Relaxed structures from a DFT study of TaP (I41md)

They can include metastable forms and reference structures, such as a clean host or a free molecule. Learned potentials proposed many of the starting structures, and made any amorphous part.

A crystal (TaP), relaxed in rev-vdW-DF2:
{"group": "I4_1md", "cell": {"a": 3.331, "c": 11.368}, "sites": [["P", "4a", 0, 0, 0.9166], ["Ta", "4a", 0, 0, 0.4994]]}
